Relaxed surfaces of CaSrSn2O6 (Pmc21)

Miller indices refer to the conventional cell with roughly a = 8.0 Å, b = 5.6 Å, c = 5.7 Å. A slab's termination, or an adsorbate's site, needn't be the most stable one. Unless it was free, the lattice is the bulk crystal's, which may come from another functional.

A (100) slab (4 Ca, 24 O, 8 Sn and 4 Sr atoms), relaxed in r2SCAN with the first 14 atoms held:
40
Lattice="5.6162 0 0 0 5.7117 0 0 0 29.7094" pbc="T T F"
Sn 1.399 0.007 11.967
Sn 4.217 2.863 11.967
O 5.367 1.189 12.303
O 0.249 4.045 12.303
O 1.82 0.096 14.004
Sr 1.342 2.642 14.004
O 3.796 2.952 14.004
Sr 4.274 5.498 14.004
O 5.367 1.189 15.705
O 0.249 4.045 15.705
Sn 1.399 0.007 16.041
Sn 4.217 2.863 16.041
O 2.554 1.682 16.423
O 3.062 4.537 16.423
O 5.282 1.138 7.688
O 0.334 3.994 7.688
Sn 1.316 0.032 8.065
Sn 4.3 2.887 8.065
O 2.623 1.596 8.387
O 2.993 4.452 8.387
Ca 4.13 0.274 9.928
Ca 1.487 3.13 9.928
O 4.771 2.659 10.005
O 0.845 5.515 10.005
O 2.56 1.675 11.558
O 3.056 4.531 11.558
Ca 4.182 0.28 17.997
O 4.738 2.652 18.008
Ca 1.434 3.136 17.997
O 0.878 5.508 18.008
O 2.499 1.734 19.623
O 3.117 4.589 19.623
Sn 4.224 2.853 19.985
Sn 1.392 5.709 19.985
O 5.309 1.127 20.265
O 0.307 3.983 20.265
Sr 1.463 2.614 21.88
Sr 4.154 5.47 21.88
O 1.727 0.111 22.002
O 3.889 2.967 22.002

A (010) slab (4 Ca, 24 O, 8 Sn and 4 Sr atoms), relaxed in r2SCAN:
40
Lattice="5.7117 0 0 0 8.0054 0 0 0 26.135" pbc="T T F"
O 3.896 1.942 7.916
O 3.896 6.063 7.916
O 0.417 0 8.267
Ca 2.749 0 8.55
Sr 2.782 4.003 8.636
Sn 5.559 1.877 8.925
Sn 5.559 6.128 8.925
O 0.171 4.003 8.97
O 1.666 1.739 9.92
O 1.666 6.266 9.92
O 4.629 1.604 10.695
O 4.629 6.402 10.695
O 3.025 4.003 11.157
Sn 2.85 1.991 11.637
Sr 5.562 4.003 11.632
Sn 2.85 6.014 11.637
Ca 0.265 0 11.752
O 2.606 0 12.12
O 1.178 2.303 12.798
O 1.178 5.703 12.798
O 4.034 2.303 13.337
O 4.034 5.703 13.337
O 5.462 0 14.015
Ca 3.121 0 14.383
Sn 5.706 1.991 14.498
Sr 2.707 4.003 14.503
Sn 5.706 6.014 14.498
O 0.169 4.003 14.978
O 1.773 1.604 15.44
O 1.773 6.402 15.44
O 4.522 1.739 16.215
O 4.522 6.266 16.215
Sn 2.703 1.877 17.21
O 3.027 4.003 17.165
Sn 2.703 6.128 17.21
Sr 5.638 4.003 17.499
Ca 5.605 0 17.584
O 3.272 0 17.868
O 1.04 1.942 18.219
O 1.04 6.063 18.219

A (100) slab (4 Ca, 24 O, 8 Sn and 4 Sr atoms), relaxed in r2SCAN with the first 16 atoms held:
40
Lattice="5.6162 0 0 0 5.7117 0 0 0 29.827" pbc="T T F"
O 5.367 1.189 13.404
O 0.249 4.045 13.404
Sn 1.399 0.007 13.74
Sn 4.217 2.863 13.74
O 2.554 1.682 14.122
O 3.062 4.537 14.122
Ca 4.169 0.277 15.705
O 4.753 2.654 15.705
Ca 1.447 3.133 15.705
O 0.863 5.509 15.705
O 2.554 1.682 17.289
O 3.062 4.537 17.289
Sn 1.399 0.007 17.671
Sn 4.217 2.863 17.671
O 5.367 1.189 18.007
O 0.249 4.045 18.007
O 4.677 2.625 7.692
O 0.939 5.48 7.692
Ca 4.387 0.346 7.922
Ca 1.229 3.202 7.922
O 2.495 1.747 9.312
O 3.121 4.603 9.312
Sn 1.42 0.024 9.643
Sn 4.196 2.88 9.643
O 5.336 1.161 9.993
O 0.28 4.016 9.993
O 1.814 0.098 11.699
Sr 1.342 2.632 11.716
O 3.802 2.953 11.699
Sr 4.274 5.488 11.716
O 1.786 0.069 19.7
O 3.831 2.925 19.7
Sr 1.333 2.68 19.778
Sr 4.283 5.536 19.778
O 5.472 1.275 21.509
O 0.144 4.131 21.509
Sn 4.153 2.827 21.709
Sn 1.463 5.683 21.709
O 2.558 1.647 22.009
O 3.058 4.503 22.009

A (001) slab (4 Ca, 24 O, 8 Sn and 4 Sr atoms), relaxed in r2SCAN with the first 16 atoms held:
40
Lattice="5.6162 0 0 0 8.0054 0 0 0 26.3306" pbc="T T F"
O 4.753 0 11.528
Sr 1.342 4.003 11.516
Sn 4.217 1.965 11.737
Sn 4.217 6.04 11.737
O 3.796 4.003 11.826
Ca 1.447 0 12.007
O 0.249 2.301 12.919
O 0.249 5.704 12.919
O 3.062 1.584 13.412
O 3.062 6.422 13.412
O 0.863 0 14.384
Sr 4.274 4.003 14.372
Sn 1.399 1.965 14.593
Sn 1.399 6.04 14.593
O 1.82 4.003 14.682
Ca 4.169 0 14.863
O 3.108 1.785 7.94
O 3.108 6.22 7.94
Sr 4.104 4.003 8.435
O 0.769 0 8.685
O 1.563 4.003 8.846
Ca 4.137 0 8.987
Sn 1.473 1.903 8.984
Sn 1.473 6.102 8.984
O 5.323 2.306 9.97
O 5.323 5.699 9.97
O 2.462 1.635 10.733
O 2.462 6.371 10.733
O 5.287 2.226 15.655
O 5.287 5.78 15.655
O 2.449 1.658 16.411
O 2.449 6.348 16.411
O 4.427 0 17.26
Sn 4.245 2.032 17.359
Sr 1.257 4.003 17.439
Sn 4.245 5.973 17.359
O 3.706 4.003 17.523
Ca 1.103 0 17.745
O 0.21 2.031 18.498
O 0.21 5.974 18.498

A (011) slab (6 Ca, 36 O, 12 Sn and 6 Sr atoms), relaxed in r2SCAN with the first 20 atoms held:
60
Lattice="8.0054 0 0 0 8.0103 0 0 0 25.9693" pbc="T T F"
Sr 4.003 2.995 11.705
Sr 4.003 7.087 11.792
O 2.301 1.228 11.908
O 5.704 1.228 11.908
O 1.584 4.529 11.895
O 6.422 4.529 11.895
Ca 0 2.718 12.124
Ca 0 6.663 12.062
O 0 0.614 13.373
O 2.301 6.853 13.556
O 5.704 6.853 13.556
O 4.003 4.494 13.672
Sn 1.965 0.841 13.903
Sn 6.04 0.841 13.903
Sn 1.965 4.853 13.909
Sn 6.04 4.853 13.909
O 0 5.378 14.145
O 4.003 1.072 14.265
O 1.584 2.849 14.26
O 6.422 2.849 14.26
Sr 4.003 7.024 7.807
O 1.585 0.663 7.929
O 6.42 0.663 7.929
Sr 4.003 3.382 7.86
O 2.355 5.257 7.879
O 5.65 5.257 7.879
Ca 0 2.522 8.242
Ca 0 6.916 8.247
O 0 4.644 9.321
O 2.321 2.913 9.542
O 5.684 2.913 9.542
O 4.003 0.506 9.698
Sn 1.979 0.901 9.903
Sn 6.026 0.901 9.903
Sn 1.96 4.925 9.858
Sn 6.046 4.925 9.858
O 0 1.43 10.222
O 4.003 5.146 10.272
O 1.55 6.914 10.27
O 6.455 6.914 10.27
Sr 4.003 6.95 15.738
O 1.605 0.464 15.891
O 6.4 0.464 15.891
Sr 4.003 2.967 15.87
O 2.306 5.138 15.909
O 5.699 5.138 15.909
Ca 0 2.666 16.147
Ca 0 6.68 16.183
O 2.128 2.802 17.603
O 5.877 2.802 17.603
O 0 4.634 17.567
O 4.003 0.634 17.671
Sn 1.962 0.763 17.862
Sn 6.043 0.763 17.862
Sn 2.044 4.841 17.876
Sn 5.961 4.841 17.876
O 0 1.195 18.169
O 1.653 6.804 18.168
O 6.352 6.804 18.168
O 4.003 4.959 18.294

A (211) slab (8 Ca, 48 O, 16 Sn and 8 Sr atoms), relaxed in r2SCAN with the first 32 atoms held:
80
Lattice="8.0103 0 0 -0.1352 11.324 0 0 0 26.3895" pbc="T T F"
O 5.095 0.736 11.318
Sr 4.88 9.334 11.637
O 5.026 5.817 11.732
Sn 7.034 6.34 11.75
O 1.022 6.822 11.742
Sr 0.788 9.272 11.699
Sn 3.097 0.728 11.8
Sn 7.095 0.723 11.805
Sn 3.022 6.335 11.755
Ca 1.22 3.376 11.933
Ca 5.285 3.419 11.89
O 1.088 0.745 12.323
O 3.324 2.492 12.816
O 7.419 4.657 12.892
O 3.381 7.943 13.027
O 6.647 10.393 12.984
O 6.57 1.946 13.362
O 2.71 5.155 13.408
O 6.803 7.524 13.447
O 3.346 10.909 13.482
O 1.022 9.228 14.149
Sr 4.861 6.44 14.53
Sr 0.942 6.502 14.468
O 1.088 2.984 14.563
Sn 3.097 3.507 14.581
Sn 7.095 3.502 14.586
O 5.095 3.99 14.573
Sn 3.022 9.215 14.636
Sn 7.034 9.22 14.631
Ca 1.347 0.587 14.721
Ca 5.292 0.544 14.764
O 5.026 9.237 15.154
O 2.749 10.846 7.824
O 6.828 1.853 7.906
O 6.842 7.329 7.918
O 3.17 5.415 8.035
Sr 0.988 0.842 8.549
O 1.024 3.549 8.453
Sr 4.896 0.743 8.769
Ca 1.031 6.282 8.765
O 5.033 9.589 8.937
Ca 5.104 6.243 8.982
O 1.034 8.647 8.993
Sn 6.979 8.952 8.98
Sn 2.96 9.309 8.996
Sn 7.078 3.405 9.053
Sn 2.972 3.762 9.064
O 5.016 3.605 9.4
O 7.216 5.259 9.899
O 2.763 1.902 9.988
O 3.423 7.585 10.062
O 7.36 10.765 10.052
O 2.449 4.75 10.692
O 6.696 8.026 10.733
O 2.754 10.356 10.729
O 7.408 2.452 10.794
O 7.253 11.01 15.515
O 3.431 1.786 15.581
O 7.463 5.109 15.746
O 2.78 7.508 15.651
O 2.48 10.437 16.302
O 6.771 2.296 16.377
O 7.359 8.029 16.376
O 2.931 4.751 16.452
O 5.124 6.469 17.199
O 5.097 0.16 17.308
Sn 7.173 0.49 17.33
Sn 3.151 0.829 17.346
O 1.087 1.105 17.392
Sn 7.165 6.217 17.389
Sn 3.067 6.614 17.398
Sr 5.05 3.673 17.497
Ca 5.227 9.133 17.559
Sr 1.059 3.553 17.686
Ca 1.112 9.041 17.709
O 1.099 6.552 17.915
O 3.258 8.3 18.387
O 7.224 10.17 18.373
O 3.286 2.379 18.5
O 7.01 4.666 18.552

A (100) slab (8 Ca, 48 O, 16 Sn and 8 Sr atoms), relaxed in r2SCAN:
80
Lattice="5.7117 0 0 0 11.2323 0 0 0 31.4107" pbc="T T F"
O 2.992 7.429 7.677
O 0.136 9.42 7.677
Sr 5.484 7.094 7.776
Sr 2.628 9.754 7.776
O 1.312 0.323 9.214
O 4.168 5.293 9.214
O 1.13 5.832 9.383
O 3.986 11.017 9.383
Sn 2.887 6.91 9.603
Sn 0.031 9.939 9.603
Sn 2.867 1.384 9.899
Sn 0.011 4.232 9.899
O 4.531 8.189 10.059
O 1.675 8.66 10.059
O 4.446 2.613 10.243
O 1.591 3.003 10.243
O 2.673 6.459 11.631
Ca 0.308 7.178 11.592
Ca 3.164 9.67 11.592
O 5.529 10.389 11.631
O 2.621 0.785 11.779
Ca 0.249 1.442 11.77
Ca 3.105 4.174 11.77
O 5.477 4.831 11.779
O 4.529 8.185 13.233
O 1.673 8.664 13.233
O 4.508 2.578 13.305
O 1.652 3.038 13.305
Sn 2.865 7.008 13.625
Sn 0.009 9.841 13.625
Sn 2.858 1.389 13.714
Sn 0.002 4.227 13.714
O 1.182 0.243 14.032
O 4.038 5.373 14.032
O 1.226 5.839 14.026
O 4.082 11.01 14.026
Sr 5.499 1.343 15.732
O 2.952 1.831 15.738
O 0.096 3.785 15.738
Sr 2.643 4.273 15.732
Sr 5.499 6.959 15.679
O 2.952 7.447 15.673
O 0.096 9.401 15.673
Sr 2.643 9.889 15.679
O 1.226 0.223 17.385
O 4.082 5.393 17.385
O 1.182 5.859 17.379
O 4.038 10.989 17.379
Sn 2.858 7.005 17.696
Sn 0.002 9.843 17.696
Sn 2.865 1.392 17.786
Sn 0.009 4.225 17.786
O 4.508 8.194 18.106
O 1.652 8.655 18.106
O 4.529 2.569 18.178
O 1.673 3.048 18.178
O 2.621 6.402 19.632
Ca 0.249 7.059 19.641
Ca 3.105 9.79 19.641
O 5.477 10.447 19.632
O 2.673 0.843 19.779
Ca 0.308 1.562 19.819
Ca 3.164 4.054 19.819
O 5.529 4.773 19.779
O 4.446 8.23 21.168
O 1.591 8.619 21.168
O 4.531 2.573 21.352
O 1.675 3.044 21.352
Sn 2.867 7 21.512
Sn 0.011 9.848 21.512
Sn 2.887 1.294 21.808
Sn 0.031 4.322 21.808
O 1.13 0.215 22.028
O 3.986 5.401 22.028
O 1.312 5.939 22.196
O 4.168 10.909 22.196
Sr 5.484 1.478 23.635
Sr 2.628 4.138 23.635
O 2.992 1.812 23.734
O 0.136 3.804 23.734
